Relaxed structures from a DFT study of a Ge dangling bond (backed by three O) near the interface of GeO2 on Ge(001)

They can include metastable forms and reference structures, such as a clean host or a free molecule. Learned potentials proposed many of the starting structures, and made any amorphous part.

A reaction's end (Ge124H8NO63, net moment 1 μB), relaxed in r2SCAN:
196
Lattice="11.3532 0 0 0 11.3532 0 0.4811 -0.3806 28.5721" pbc="T T T"
O 8.281 2.042 0.007
O 4.957 4.823 0.108
H 4.326 9.363 0.078
O 5.863 0.623 0.521
O 3.158 2.802 0.837
O 8.558 8.155 0.826
H 11.177 5.468 1.065
Ge 7.272 1.365 1.326
Ge 2.023 7.447 1.265
Ge 9.748 9.385 1.358
Ge 1.995 1.609 1.469
Ge 4.266 4.014 1.525
Ge 3.853 9.174 1.501
Ge 10.203 4.4 1.558
Ge 7.418 7.068 1.701
Ge 0.175 2.728 2.744
Ge 2.929 5.634 2.74
Ge 0.207 8.366 2.688
Ge 8.607 11.14 2.671
Ge 5.931 2.778 2.825
Ge 3.064 11.162 2.761
Ge 5.717 8.348 2.874
Ge 8.737 5.583 3.068
Ge 10.065 1.244 4.092
Ge 4.51 1.252 4.178
Ge 1.548 4.184 4.188
Ge 7.175 9.845 4.194
Ge 1.515 9.864 4.178
Ge 7.258 4.145 4.338
Ge 4.38 6.895 4.284
Ge 10.22 7.035 4.299
Ge 3.027 2.722 5.536
Ge 8.71 2.667 5.615
Ge 2.956 8.407 5.599
Ge 8.677 8.451 5.588
Ge 0.111 11.252 5.605
Ge 5.809 5.538 5.717
Ge 0.201 5.558 5.7
Ge 5.855 11.244 5.684
Ge 1.575 1.328 6.973
Ge 10.102 4.119 7.043
Ge 7.27 7.016 7.019
Ge 4.397 9.809 7.031
Ge 7.291 1.295 7.078
Ge 4.396 4.096 7.076
Ge 1.605 6.987 7.088
Ge 10.067 9.842 7.059
Ge 2.977 -0.099 8.404
Ge 0.187 2.721 8.45
Ge 8.671 5.57 8.416
Ge 8.683 -0.109 8.513
Ge 5.85 2.705 8.471
Ge 3.013 5.555 8.495
Ge 0.145 8.401 8.456
Ge 5.843 8.409 8.451
Ge 7.266 4.17 9.846
Ge 1.59 9.828 9.838
Ge 4.395 1.291 9.851
Ge 10.133 1.313 9.894
Ge 1.58 4.132 9.901
Ge 4.454 6.98 9.89
Ge 10.074 6.97 9.864
Ge 7.241 9.822 9.905
Ge 0.203 -0.133 11.283
Ge 5.777 -0.12 11.287
Ge 3.022 2.712 11.307
Ge 8.709 2.787 11.251
Ge 5.855 5.545 11.303
Ge 11.497 5.562 11.283
Ge 3.022 8.433 11.263
Ge 8.665 8.385 11.301
Ge 7.203 1.395 12.573
Ge 1.591 7.004 12.638
Ge 1.633 1.251 12.721
Ge 4.425 4.149 12.738
Ge 10.108 4.159 12.746
Ge 7.243 6.966 12.73
Ge 10.133 9.802 12.681
Ge 4.388 9.83 12.771
Ge 8.628 -0.039 13.875
Ge 5.856 2.723 14.145
Ge 11.578 2.685 14.08
Ge 2.971 5.601 14.084
Ge 5.79 8.366 14.147
Ge 11.588 8.381 14.126
Ge 8.69 5.603 14.165
Ge 3 -0.121 14.275
Ge 7.324 9.859 15.307
Ge 10.069 1.24 15.352
Ge 1.636 4.117 15.492
Ge 7.266 4.171 15.563
Ge 4.282 7.018 15.616
Ge 10.191 6.963 15.572
Ge 4.532 1.259 15.651
Ge 1.566 9.768 15.721
Ge 9.177 8.95 16.568
Ge 10.903 10.768 16.709
Ge 8.95 2.871 16.758
Ge 3.349 3.034 16.909
Ge 11.362 5.256 16.895
Ge 5.652 5.466 16.886
Ge 6.038 11.122 16.897
O 10.105 4.081 17.296
Ge 2.96 8.391 17.275
O 4.512 4.246 17.515
H 6.921 0.614 17.811
H 0.583 5.601 18.248
O 6.376 6.459 18.182
O 8.41 8.846 18.178
O 10.838 0.177 18.327
O 8.469 2.149 18.31
O 2.542 2.476 18.387
Ge 4.706 9.725 18.383
O 2.106 7.398 18.557
O 3.957 -0.253 19.224
O 10.682 7.492 19.318
O 6.786 3.937 19.543
O 1.141 9.716 19.618
Ge 9.217 8.42 19.665
O 5.51 8.761 19.651
Ge 8.283 3.031 19.797
Ge 6.373 7.242 19.753
Ge 0.971 7.982 19.772
Ge 11.134 10.794 19.874
Ge 2.655 2.994 20.05
O 9.687 3.997 20.142
O 3.887 4.209 20.26
O 1.173 3.797 20.469
O 7.976 7.497 20.455
O 9.765 9.868 20.494
Ge 5.547 4.426 20.704
Ge 4.005 0.251 20.882
O 11.634 0.723 20.915
O 5.679 6.151 20.95
O 2.948 1.618 21.08
O 8.08 1.922 21.128
O 5.65 0.679 21.295
Ge 10.995 3.89 21.291
O 1.251 7.581 21.45
O 3.504 10.264 21.869
Ge 6.608 1.91 22.074
O 10.9 5.411 22.094
O 5.9 3.513 22.156
Ge 11.321 1.073 22.598
O 10.736 2.714 22.551
O 5.682 8.443 22.584
Ge 0.411 6.748 22.758
O 10.165 -0.103 23.107
Ge 4.413 9.533 23.16
O 10.402 7.586 23.528
O 1.326 0.99 23.701
O 7.033 1.509 23.699
O 3.455 2.848 23.676
O 7.679 6.444 23.69
Ge 6.096 7.208 23.783
O 1.672 6.302 23.893
O 4.641 6.187 23.969
H 3.921 3.605 24.053
O 3.201 8.676 24.073
O 5.037 10.855 24.129
O 7.943 10.268 24.42
Ge 6.621 0.058 24.57
Ge 2.12 2.254 24.618
Ge 9.227 6.758 24.563
Ge 3.156 6.998 24.551
Ge 9.554 10.954 24.724
O 0.997 3.556 24.913
O 10.053 5.278 25.026
O 6.027 8.251 25.206
H 9.437 0.901 25.509
O 10.486 9.688 25.459
Ge 11.247 4.405 25.957
O 8.733 7.597 26.027
O 2.711 1.532 26.099
O 6.613 0.616 26.23
O 3.055 6.786 26.282
Ge 7.104 7.989 26.546
O 1.855 10.057 26.496
H 11.557 1.303 26.752
O 10.38 3.117 26.797
O 11.765 7.89 26.93
Ge 11.515 9.678 26.881
Ge 2.751 0.076 27.058
N 11.134 0.431 27.065
O 0.821 5.231 27.189
O 6.376 6.604 27.31
Ge 1.67 6.784 27.396
O 4.336 10.777 27.351
O 6.994 9.432 27.529
Ge 6.063 10.934 27.513
H 10.402 0.662 27.74
O 8.052 4.317 27.671
Ge 9.371 3.307 28.236
O 1.9 0.495 28.544
Ge 6.906 5.4 28.468
O 10.757 9.841 28.489

A reaction's end (Ge124H8NO63, net moment 1 μB), relaxed in r2SCAN:
196
Lattice="11.3532 0 0 0 11.3532 0 0.4811 -0.3806 28.5721" pbc="T T T"
O 1.318 0.943 0.006
O 8.126 2.119 0.018
O 5.019 4.802 0.121
H 4.418 9.345 0.126
O 5.807 0.59 0.52
O 3.153 2.832 0.807
O 8.567 8.231 0.767
H 11.179 5.478 1.041
Ge 9.749 9.494 1.24
Ge 2.071 7.449 1.266
Ge 7.182 1.389 1.355
Ge 1.998 1.651 1.491
Ge 4.258 4.034 1.531
Ge 3.89 9.19 1.542
Ge 10.234 4.414 1.593
Ge 7.458 7.138 1.7
Ge 0.216 8.427 2.606
Ge 8.617 11.203 2.639
Ge 3.104 11.208 2.744
Ge 0.208 2.762 2.783
Ge 2.948 5.657 2.768
Ge 5.892 2.809 2.865
Ge 5.765 8.391 2.895
Ge 8.757 5.63 3.058
Ge 10.083 1.271 4.098
Ge 1.537 9.897 4.139
Ge 4.499 1.281 4.215
Ge 1.579 4.213 4.223
Ge 7.224 9.879 4.199
Ge 7.273 4.181 4.331
Ge 4.422 6.918 4.29
Ge 10.24 7.101 4.266
Ge 8.729 2.703 5.608
Ge 3.043 2.752 5.574
Ge 2.977 8.437 5.576
Ge 8.708 8.489 5.595
Ge 0.138 11.273 5.595
Ge 5.888 -0.076 5.683
Ge 0.222 5.62 5.686
Ge 5.839 5.564 5.731
Ge 1.586 1.349 6.988
Ge 10.125 4.163 7.032
Ge 7.297 7.045 7.027
Ge 4.421 9.835 7.021
Ge 7.315 1.331 7.082
Ge 4.421 4.127 7.096
Ge 1.632 7.027 7.087
Ge 10.098 9.871 7.066
Ge 3.001 -0.078 8.405
Ge 0.203 2.758 8.447
Ge 8.697 5.601 8.421
Ge 8.71 -0.076 8.512
Ge 5.876 2.735 8.482
Ge 3.037 5.595 8.5
Ge 0.178 8.435 8.463
Ge 5.86 8.434 8.451
Ge 4.419 1.312 9.855
Ge 10.155 1.346 9.899
Ge 1.602 4.164 9.903
Ge 7.292 4.198 9.854
Ge 4.473 7.012 9.902
Ge 10.105 6.996 9.87
Ge 7.261 9.85 9.902
Ge 1.619 9.852 9.85
Ge 0.226 -0.106 11.286
Ge 5.8 -0.098 11.294
Ge 3.042 2.734 11.305
Ge 8.734 2.815 11.259
Ge 5.876 5.569 11.306
Ge 11.523 5.59 11.296
Ge 8.687 8.41 11.299
Ge 3.048 8.463 11.281
Ge 7.232 1.412 12.577
Ge 1.656 1.274 12.727
Ge 4.447 4.166 12.74
Ge 1.615 7.029 12.656
Ge 7.262 6.991 12.732
Ge 10.154 9.823 12.685
Ge 10.13 4.182 12.758
Ge 4.409 9.855 12.79
Ge 8.651 -0.023 13.886
Ge 0.247 2.702 14.088
Ge 5.878 2.734 14.144
Ge 2.992 5.613 14.091
Ge 0.248 8.402 14.14
Ge 8.705 5.628 14.169
Ge 5.813 8.386 14.157
Ge 3.019 -0.095 14.289
Ge 7.346 9.875 15.322
Ge 10.093 1.254 15.364
Ge 1.654 4.131 15.502
Ge 7.28 4.186 15.561
Ge 4.304 7.026 15.62
Ge 10.204 6.976 15.586
Ge 4.557 1.277 15.663
Ge 1.574 9.796 15.737
Ge 9.189 8.958 16.589
Ge 10.905 10.784 16.742
Ge 8.967 2.89 16.754
Ge 3.372 3.05 16.914
Ge 11.374 5.263 16.903
Ge 5.662 5.463 16.895
Ge 6.048 11.124 16.913
O 10.133 4.072 17.33
Ge 2.962 8.391 17.266
O 4.5 4.28 17.559
H 6.917 0.596 17.857
O 6.434 6.398 18.209
O 8.414 8.85 18.203
O 8.454 2.133 18.287
H 0.601 5.612 18.254
O 10.792 0.173 18.378
O 2.577 2.441 18.384
Ge 4.715 9.696 18.375
O 2.112 7.413 18.572
O 3.952 11.056 19.235
O 10.68 7.482 19.332
O 6.693 3.826 19.55
O 5.494 8.708 19.65
Ge 9.203 8.387 19.684
O 1.113 9.725 19.652
Ge 8.218 2.969 19.785
Ge 6.369 7.198 19.763
Ge 0.967 7.987 19.774
Ge 11.08 10.766 19.909
Ge 2.616 2.948 20.046
O 9.583 3.979 20.154
O 1.099 3.721 20.4
O 3.822 4.173 20.351
O 7.964 7.465 20.479
O 9.742 9.816 20.561
Ge 5.502 4.372 20.729
Ge 3.944 0.194 20.89
O 11.522 0.669 21.005
O 5.683 6.095 20.965
O 2.869 1.552 21.067
O 8.029 1.84 21.11
Ge 10.941 3.882 21.239
O 5.577 0.606 21.372
O 1.244 7.589 21.46
O 3.431 10.203 21.875
O 10.856 5.425 21.997
Ge 6.571 1.847 22.077
O 5.881 3.455 22.182
O 10.697 2.758 22.55
O 5.642 8.388 22.556
Ge 11.233 1.113 22.653
Ge 0.392 6.708 22.722
Ge 4.343 9.437 23.139
O 9.915 0.164 23.279
O 10.386 7.521 23.536
O 3.372 2.775 23.638
O 1.238 0.914 23.732
O 7.002 1.407 23.704
O 7.653 6.366 23.654
Ge 6.062 7.121 23.724
O 1.64 6.184 23.837
O 4.622 6.08 23.87
H 3.887 3.494 24.025
O 3.152 8.553 24.055
O 4.952 10.745 24.15
Ge 9.19 6.68 24.536
Ge 3.136 6.857 24.49
O 7.859 10.176 24.504
Ge 6.513 -0.02 24.567
Ge 2.063 2.185 24.621
O 0.888 3.451 24.844
Ge 9.488 10.756 24.756
O 9.987 5.2 25.036
O 5.967 8.146 25.159
O 10.642 9.64 25.342
Ge 11.194 4.301 25.936
O 8.706 7.631 25.944
O 2.726 1.51 26.084
O 6.495 0.57 26.227
N 9.328 0.623 26.223
H 9.852 1.526 26.193
O 3.07 6.59 26.208
H 8.339 0.874 26.379
Ge 7.06 7.957 26.498
O 1.697 10.162 26.479
O 10.312 3.026 26.801
O 0.467 7.643 26.848
Ge 11.551 9.343 26.814
Ge 2.643 0.117 27.122
H 9.624 0.149 27.084
O 0.822 5.042 27.165
O 6.376 6.586 27.302
Ge 1.757 6.54 27.411
O 6.954 9.44 27.428
O 4.212 10.738 27.367
Ge 5.937 10.884 27.541
O 8.132 4.409 27.684
O 10.642 9.895 28.218
Ge 9.37 3.323 28.301
Ge 6.936 5.428 28.501

A reaction's end (Ge124H8NO63, net moment 1 μB), relaxed in r2SCAN:
196
Lattice="11.3532 0 0 0 11.3532 0 0.4811 -0.3806 28.5721" pbc="T T T"
O 10.608 10.231 0.041
O 5.131 4.758 0.14
H 4.393 9.331 0.12
O 5.934 0.612 0.434
O 7.952 2.557 0.355
Ge 7.72 0.824 0.545
O 3.202 2.829 0.838
O 8.629 8.275 0.859
H 11.274 5.599 1.208
Ge 2.092 7.435 1.315
Ge 1.977 1.687 1.458
Ge 4.419 3.928 1.536
Ge 3.883 9.205 1.537
Ge 9.854 9.449 1.455
Ge 10.284 4.514 1.629
Ge 7.476 7.159 1.705
Ge 3.039 11.202 2.745
Ge 8.619 11.248 2.66
Ge 6.005 2.608 2.843
Ge 0.215 2.809 2.79
Ge 3.046 5.602 2.754
Ge 0.259 8.333 2.761
Ge 5.754 8.391 2.901
Ge 8.733 5.626 3.099
Ge 10.083 1.32 4.1
Ge 4.475 1.268 4.213
Ge 1.604 4.228 4.227
Ge 1.539 9.883 4.198
Ge 7.195 9.911 4.188
Ge 7.233 4.135 4.313
Ge 4.422 6.924 4.309
Ge 10.215 7.048 4.353
Ge 3.02 2.744 5.593
Ge 8.713 2.718 5.63
Ge 2.982 8.433 5.623
Ge 8.684 8.503 5.608
Ge 0.108 11.276 5.605
Ge 0.224 5.583 5.735
Ge 5.826 5.55 5.737
Ge 5.844 11.267 5.701
Ge 1.566 1.336 7.006
Ge 7.284 7.037 7.033
Ge 7.296 1.321 7.083
Ge 4.412 4.115 7.104
Ge 10.121 4.134 7.07
Ge 1.624 7.014 7.112
Ge 4.421 9.816 7.064
Ge 10.077 9.874 7.082
Ge 2.983 -0.092 8.424
Ge 8.684 5.59 8.433
Ge 8.68 -0.086 8.531
Ge 0.181 2.726 8.486
Ge 5.86 2.718 8.495
Ge 3.02 5.57 8.524
Ge 0.152 8.422 8.477
Ge 5.852 8.411 8.483
Ge 4.401 1.298 9.871
Ge 10.126 1.322 9.928
Ge 1.584 4.137 9.924
Ge 7.275 4.185 9.865
Ge 4.459 6.987 9.922
Ge 10.082 6.983 9.886
Ge 1.597 9.838 9.863
Ge 7.247 9.832 9.927
Ge 0.2 -0.131 11.308
Ge 5.776 -0.117 11.311
Ge 3.023 2.711 11.328
Ge 8.701 2.794 11.281
Ge 5.857 5.544 11.33
Ge 11.496 5.564 11.305
Ge 3.021 8.437 11.291
Ge 8.667 8.39 11.323
Ge 7.197 1.395 12.603
Ge 1.634 1.249 12.745
Ge 1.589 7.001 12.66
Ge 10.132 9.8 12.705
Ge 4.424 4.141 12.761
Ge 10.105 4.161 12.771
Ge 7.243 6.967 12.754
Ge 4.386 9.831 12.798
Ge 8.627 -0.04 13.899
Ge 11.573 2.678 14.1
Ge 2.963 5.588 14.101
Ge 11.579 8.37 14.147
Ge 5.84 2.71 14.178
Ge 8.682 5.599 14.192
Ge 5.783 8.359 14.172
Ge 2.993 -0.127 14.305
Ge 7.318 9.857 15.325
Ge 10.073 1.231 15.38
Ge 1.625 4.108 15.514
Ge 7.255 4.157 15.584
Ge 4.271 6.995 15.632
Ge 10.185 6.954 15.599
Ge 4.515 1.25 15.694
Ge 1.552 9.752 15.742
Ge 9.164 8.938 16.588
Ge 10.895 10.751 16.74
Ge 8.945 2.862 16.775
Ge 11.35 5.241 16.924
Ge 5.635 5.439 16.907
Ge 6.021 11.098 16.923
Ge 3.317 3.023 16.952
O 10.08 4.08 17.334
Ge 2.927 8.346 17.287
O 4.489 4.231 17.55
H 6.89 0.571 17.868
O 6.367 6.421 18.204
O 8.379 8.815 18.189
O 8.473 2.114 18.316
H 0.578 5.565 18.279
O 10.857 0.136 18.368
O 2.461 2.494 18.417
Ge 4.675 9.676 18.372
O 2.075 7.355 18.574
O 3.899 11.052 19.192
O 10.64 7.45 19.333
O 6.754 3.873 19.536
Ge 9.18 8.385 19.678
O 5.469 8.719 19.654
O 1.117 9.644 19.698
Ge 8.254 2.973 19.81
Ge 6.34 7.206 19.772
Ge 0.934 7.91 19.799
Ge 11.116 10.738 19.914
Ge 2.6 2.946 20.099
O 9.649 3.931 20.217
O 3.838 4.163 20.279
O 7.94 7.468 20.476
O 9.723 9.832 20.507
O 1.129 3.716 20.611
Ge 5.509 4.367 20.69
Ge 3.954 0.171 20.859
O 11.607 0.658 20.965
O 5.661 6.087 20.956
O 2.916 1.544 21.084
O 8.026 1.832 21.11
O 5.602 0.602 21.255
Ge 10.929 3.773 21.397
O 1.199 7.43 21.462
O 3.474 10.153 21.816
Ge 6.546 1.835 22.041
O 5.868 3.449 22.135
O 10.832 5.276 22.249
O 5.659 8.331 22.511
O 10.604 2.55 22.608
Ge 11.324 0.953 22.666
Ge 11.728 6.644 22.807
Ge 4.399 9.429 23.102
O 10.351 10.968 23.2
O 3.383 2.966 23.58
O 10.403 7.518 23.618
O 1.394 0.994 23.674
O 6.963 1.454 23.671
O 7.67 6.333 23.669
Ge 6.077 7.088 23.701
O 4.622 6.067 23.898
O 1.653 6.219 23.933
H 3.916 3.663 23.982
O 3.192 8.576 24.033
O 5.014 10.759 24.047
O 7.906 10.252 24.422
Ge 3.168 6.901 24.524
Ge 6.558 0.012 24.564
Ge 2.127 2.297 24.58
Ge 9.185 6.668 24.595
Ge 9.513 10.937 24.748
H 8.999 1.931 24.793
O 0.925 3.527 24.874
O 10.015 5.218 25.136
O 5.956 8.143 25.11
N 9.293 1.211 25.439
O 10.206 9.851 25.91
O 2.862 1.628 26.022
Ge 11.28 4.374 26.008
O 8.644 7.571 26.004
H 9.993 1.577 26.069
O 6.302 0.594 26.186
O 3.145 6.718 26.266
O 1.552 10.435 26.366
Ge 6.996 7.96 26.485
O 0.573 7.825 26.802
O 10.5 3.115 26.964
Ge 11.54 9.515 26.953
Ge 2.598 0.275 27.077
O 0.903 5.196 27.207
O 6.295 6.614 27.337
Ge 1.798 6.707 27.419
O 6.78 9.419 27.416
O 4.084 10.812 27.543
Ge 5.83 10.914 27.496
O 8.282 4.62 27.639
H 8.84 -0.263 27.928
Ge 9.439 3.487 28.329
O 1.734 0.778 28.509
Ge 6.978 5.47 28.477

A reaction's end (Ge124H8NO63, net moment 1 μB), relaxed in r2SCAN:
196
Lattice="11.3532 0 0 0 11.3532 0 0.4811 -0.3806 28.5721" pbc="T T T"
O 10.748 10.157 0.022
H 4.354 9.397 0.126
O 5.022 4.897 0.165
O 5.767 0.599 0.475
O 3.204 2.875 0.832
O 8.671 8.256 0.78
H 11.148 5.418 0.958
Ge 7.183 1.352 1.285
Ge 2.037 7.485 1.27
Ge 2.018 1.69 1.441
Ge 9.862 9.455 1.404
Ge 4.292 4.083 1.565
Ge 10.223 4.4 1.626
Ge 3.868 9.208 1.553
Ge 7.502 7.182 1.662
Ge 8.625 11.204 2.639
Ge 3.08 11.226 2.733
Ge 0.228 2.763 2.788
Ge 5.93 2.8 2.837
Ge 2.94 5.682 2.78
Ge 0.247 8.38 2.758
Ge 5.778 8.407 2.869
Ge 8.759 5.656 3.064
Ge 10.091 1.277 4.099
Ge 4.508 1.287 4.194
Ge 1.595 4.213 4.235
Ge 1.561 9.913 4.189
Ge 7.231 9.88 4.199
Ge 7.288 4.179 4.323
Ge 4.438 6.934 4.283
Ge 10.243 7.061 4.344
Ge 0.136 -0.073 5.617
Ge 3.054 2.746 5.576
Ge 8.74 2.708 5.614
Ge 3.005 8.446 5.597
Ge 8.704 8.484 5.618
Ge 0.231 5.58 5.731
Ge 5.846 5.564 5.723
Ge 5.885 11.275 5.678
Ge 1.593 1.35 7.002
Ge 7.295 7.037 7.042
Ge 4.435 9.837 7.042
Ge 7.314 1.331 7.077
Ge 4.427 4.129 7.095
Ge 10.128 4.141 7.067
Ge 1.643 7.026 7.093
Ge 10.097 9.872 7.08
Ge 3.001 -0.083 8.417
Ge 8.696 5.594 8.436
Ge 8.703 -0.077 8.52
Ge 0.206 2.741 8.474
Ge 5.875 2.732 8.484
Ge 3.04 5.588 8.507
Ge 0.178 8.429 8.468
Ge 5.862 8.427 8.469
Ge 4.418 1.309 9.862
Ge 10.149 1.334 9.916
Ge 1.602 4.159 9.913
Ge 7.288 4.191 9.865
Ge 4.471 7.004 9.915
Ge 10.105 6.991 9.878
Ge 1.617 9.846 9.859
Ge 7.261 9.845 9.913
Ge 0.217 -0.121 11.3
Ge 5.797 -0.103 11.303
Ge 3.036 2.725 11.313
Ge 8.726 2.806 11.273
Ge 5.871 5.559 11.32
Ge 11.519 5.581 11.304
Ge 8.684 8.403 11.307
Ge 3.04 8.451 11.291
Ge 7.222 1.407 12.594
Ge 1.646 1.265 12.735
Ge 4.436 4.154 12.749
Ge 1.605 7.021 12.665
Ge 7.263 6.982 12.741
Ge 10.143 9.812 12.698
Ge 10.124 4.176 12.768
Ge 4.405 9.846 12.793
Ge 8.642 -0.03 13.899
Ge 11.588 2.693 14.098
Ge 2.978 5.6 14.095
Ge 11.584 8.384 14.148
Ge 5.86 2.726 14.16
Ge 8.702 5.619 14.186
Ge 5.809 8.377 14.16
Ge 3.01 -0.109 14.291
Ge 7.335 9.869 15.332
Ge 10.082 1.247 15.382
Ge 1.635 4.126 15.512
Ge 7.265 4.18 15.569
Ge 4.299 7.011 15.613
Ge 10.194 6.968 15.616
Ge 4.535 1.264 15.674
Ge 1.56 9.778 15.726
Ge 9.182 8.964 16.602
Ge 10.912 10.779 16.75
Ge 8.938 2.876 16.767
Ge 3.346 3.041 16.921
Ge 11.353 5.239 16.931
Ge 5.651 5.459 16.905
Ge 6.02 11.105 16.922
Ge 2.928 8.345 17.239
O 10.091 4.067 17.349
O 4.507 4.248 17.55
H 6.872 0.565 17.893
O 6.399 6.403 18.232
O 8.398 8.879 18.214
O 8.429 2.14 18.316
H 0.572 5.522 18.301
O 10.861 0.159 18.396
O 2.518 2.477 18.4
Ge 4.652 9.678 18.351
O 2.073 7.303 18.491
O 3.861 11.055 19.178
O 10.617 7.421 19.319
O 6.674 3.854 19.579
O 5.434 8.717 19.646
O 1.135 9.585 19.574
Ge 0.935 7.856 19.714
Ge 9.191 8.402 19.688
Ge 8.201 2.997 19.802
Ge 6.34 7.226 19.776
Ge 11.179 10.7 19.895
Ge 2.614 3 20.053
O 9.58 3.973 20.219
O 3.76 4.304 20.27
O 1.077 3.664 20.521
O 7.932 7.518 20.493
O 9.8 9.813 20.552
Ge 5.436 4.408 20.708
Ge 3.938 0.184 20.832
O 0.463 0.527 20.985
O 5.687 6.113 20.991
O 3.077 1.676 21.101
O 7.986 1.882 21.137
O 5.61 0.494 21.283
Ge 10.904 3.782 21.338
O 1.218 7.4 21.383
O 3.383 10.213 21.819
Ge 6.479 1.815 22.004
O 5.666 3.37 22.121
O 10.834 5.256 22.23
O 10.605 2.493 22.494
O 5.654 8.442 22.505
Ge 11.503 0.998 22.625
Ge 0.405 6.63 22.738
Ge 4.309 9.441 23.073
O 10.494 -0.25 23.325
O 1.599 1.107 23.569
H 4.087 3.286 23.607
O 7.681 6.423 23.606
O 10.447 7.518 23.562
O 6.845 1.46 23.668
Ge 6.099 7.196 23.688
O 3.192 3.568 23.838
O 1.67 6.149 23.839
O 4.695 6.134 23.857
O 3.138 8.528 23.972
O 4.916 10.762 24.073
O 7.931 10.315 24.277
Ge 6.486 -0.04 24.502
Ge 9.2 6.698 24.524
Ge 3.173 6.835 24.46
H 8.837 2.002 24.562
Ge 2.143 2.423 24.609
Ge 9.495 10.97 24.719
O 0.683 3.335 24.874
O 9.877 5.171 25.07
O 6.05 8.255 25.105
N 9.114 1.4 25.339
H 9.858 1.89 25.889
O 8.743 7.686 25.908
H 8.307 1.349 25.978
O 2.954 1.668 25.962
Ge 11.158 4.367 25.968
O 10.117 10.176 26.098
O 6.523 0.498 26.17
O 3.098 6.668 26.188
O 1.536 10.536 26.265
O 0.544 7.921 26.499
Ge 7.095 7.977 26.471
O 10.395 3.08 26.92
Ge 11.564 9.579 26.898
Ge 2.681 0.282 26.996
O 0.778 5.258 27.078
O 6.44 6.544 27.187
Ge 1.699 6.779 27.296
O 4.182 10.758 27.272
O 6.905 9.399 27.471
Ge 5.917 10.865 27.501
O 8.125 4.355 27.715
Ge 9.356 3.271 28.357
O 1.861 0.74 28.461
O 8.596 1.67 28.493
Ge 6.967 5.459 28.469
